Relaxed point defects in CuInTe2 (I-42d)

Each is one defect in a periodic cell, named by the atoms that it adds and removes. Nearby atoms may have rearranged, and its site needn't be the most stable one. Unless it was free, the lattice is the bulk crystal's, which may come from another functional.

In in place of one Cu atom (Cu11In13Te24, charge +2), loosely relaxed in r2SCAN+rVV10:
48
Lattice="3.0984 -9.2951 -6.2084 3.0984 9.2951 -6.2084 9.2951 -3.0984 6.2084" pbc="T T T"
In 6.195 0.005 -12.41
Cu 6.225 -3.139 -9.272
Cu 6.156 3.148 -9.29
In 9.355 -0.078 -9.226
Te 4.669 1.775 -7.751
Te 4.632 -4.418 -7.732
Te 7.724 -1.774 -7.738
In 6.299 -6.128 -6.281
Cu 9.28 -3.106 -6.202
In 6.206 0.015 -6.189
Cu 3.107 3.081 -6.207
Cu 9.28 3.081 -6.237
In 12.344 0.06 -6.134
In 6.232 6.118 -6.132
Te 4.451 -1.561 -4.681
Te 10.607 -1.558 -4.667
Te 7.97 1.557 -4.661
Te 7.973 -4.632 -4.627
Te 4.41 4.625 -4.645
Te 4.578 -7.624 -4.543
Te 14.013 -4.766 -4.542
Cu 3.161 0.023 -3.15
In 12.301 3.04 -3.169
Cu 9.236 6.15 -3.156
Cu 9.304 -6.191 -3.102
In 6.194 -3.08 -3.098
Cu 9.282 -0.005 -3.119
In 6.201 3.082 -3.123
In 12.321 -3.02 -3.02
Te 10.728 -10.938 -1.686
Te 1.662 -1.458 -1.675
Te 7.758 -7.52 -1.557
Te 4.647 -4.857 -1.558
Te 7.749 -1.331 -1.56
Te 4.665 1.322 -1.56
Te 10.843 1.291 -1.554
Te 7.717 4.871 -1.563
Te 10.816 -4.854 -1.542
In 9.222 3.04 -0.098
Cu 12.372 -6.162 -0.004
In 9.272 -3.091 -0.002
Cu 6.219 0.004 -0.016
Te 11.069 -7.723 1.542
Te 7.5 -4.656 1.518
Te 11.072 -1.57 1.535
Te 4.868 -1.534 1.524
Te 7.515 1.551 1.548
In 9.376 0.065 3.02

One Cu vacancy (Cu31In32Te64, charge -1), relaxed in r2SCAN+rVV10:
127
Lattice="12.3935 12.3935 0 -12.3935 12.3935 0 0 12.3935 12.4169" pbc="T T T"
Cu -6.19 6.198 0.008
Cu 0.003 6.181 0.001
In 3.095 9.278 0.004
Cu 0.006 12.398 0
Cu 6.219 12.396 0.002
In -9.338 15.457 0.042
In -3.1 15.489 0.003
In -3.052 21.707 0.04
Te -1.269 23.325 1.444
Te -1.332 4.616 1.537
Te -7.543 10.838 1.544
Te -1.338 10.843 1.539
Te 4.864 10.844 1.536
Te -11.093 13.855 1.495
Te -7.533 17.041 1.525
Te 4.864 17.038 1.547
Te -1.331 17.051 1.536
Te -4.851 20.142 1.548
Te -4.856 7.745 1.571
Te 1.334 7.739 1.564
Te -4.862 13.94 1.555
Te 1.34 13.946 1.565
Te 7.552 13.941 1.57
Te 1.34 20.16 1.557
In -3.078 6.171 3.088
Cu -6.199 9.302 3.107
Cu -0.006 9.292 3.106
Cu 6.201 9.293 3.095
In -9.311 12.42 3.076
In -3.096 12.387 3.105
In 3.105 12.379 3.107
Cu -12.358 15.422 3.067
Cu -6.206 15.494 3.093
Cu -0.003 15.502 3.105
Cu 6.2 15.487 3.108
In -9.289 18.567 3.102
In -3.095 18.589 3.101
In 3.095 18.593 3.089
Cu -0.042 21.745 3.053
In -3.056 24.726 3.062
Te -10.854 16.807 4.637
Te -4.647 16.827 4.647
Te -7.745 20.35 4.649
Te -1.538 20.368 4.634
Te 1.556 23.026 4.637
Te -1.557 26.536 4.646
Te -1.551 7.951 4.657
Te -4.643 10.631 4.661
Te 1.545 10.633 4.659
Te -7.738 14.152 4.656
Te -1.545 14.154 4.658
Te 4.646 14.155 4.661
Te 1.554 16.835 4.656
Te 7.75 16.83 4.656
Te 4.651 20.349 4.656
Te -4.647 23.029 4.651
Cu -3.086 9.3 6.218
In -0.006 12.382 6.229
Cu -9.294 15.491 6.198
Cu -3.096 15.494 6.208
Cu 3.098 15.494 6.218
In -12.386 18.571 6.198
In -6.2 18.578 6.203
In -0.012 18.587 6.199
In 6.196 18.579 6.209
Cu -9.286 21.693 6.207
Cu -3.088 21.693 6.197
Cu 3.103 21.698 6.2
In -6.205 24.769 6.213
In 0.001 24.772 6.186
In 6.199 24.783 6.212
Cu -3.09 27.887 6.206
Te -10.631 20.136 7.744
Te -4.434 20.142 7.741
Te 1.764 20.141 7.742
Te -4.441 26.341 7.748
Te 1.765 26.329 7.744
Te -1.756 10.839 7.79
Te -4.419 13.933 7.756
Te 1.751 13.949 7.761
Te -7.956 17.033 7.767
Te -1.763 17.046 7.766
Te 4.439 17.041 7.774
Te 7.958 20.141 7.75
Te -7.977 23.246 7.786
Te -1.759 23.24 7.768
Te 4.445 23.234 7.772
Te -1.759 29.436 7.77
In -6.18 15.48 9.307
In -0.045 15.454 9.34
Cu -9.29 18.593 9.31
Cu -3.106 18.592 9.312
Cu 3.088 18.589 9.311
Cu 9.297 18.597 9.312
In -12.345 21.705 9.341
In -6.203 21.676 9.305
In 0.002 21.674 9.309
In 6.217 21.69 9.328
Cu -3.106 24.792 9.308
Cu 3.103 24.786 9.312
In -6.208 27.86 9.329
In 0.01 27.875 9.306
Cu -3.05 12.44 9.352
Cu -9.371 24.743 9.351
Te -1.47 13.676 10.936
Te -4.647 17.249 10.87
Te 1.549 17.238 10.858
Te -7.745 19.928 10.872
Te -1.549 19.922 10.868
Te 4.647 19.927 10.857
Te 1.551 23.447 10.864
Te -10.941 23.497 10.95
Te -4.654 23.452 10.861
Te 7.771 23.452 10.867
Te -7.777 26.116 10.864
Te -1.549 26.126 10.862
Te 4.658 26.121 10.865
Te -4.645 29.644 10.857
Te 1.554 29.648 10.863
Te -1.548 32.333 10.856
In -3.077 15.438 12.37
Cu 6.204 18.594 12.406
In -9.324 21.721 12.369
In -3.108 21.679 12.411
Cu -6.212 24.789 12.413
In 3.103 27.876 12.412
Cu 0.009 31.003 12.409
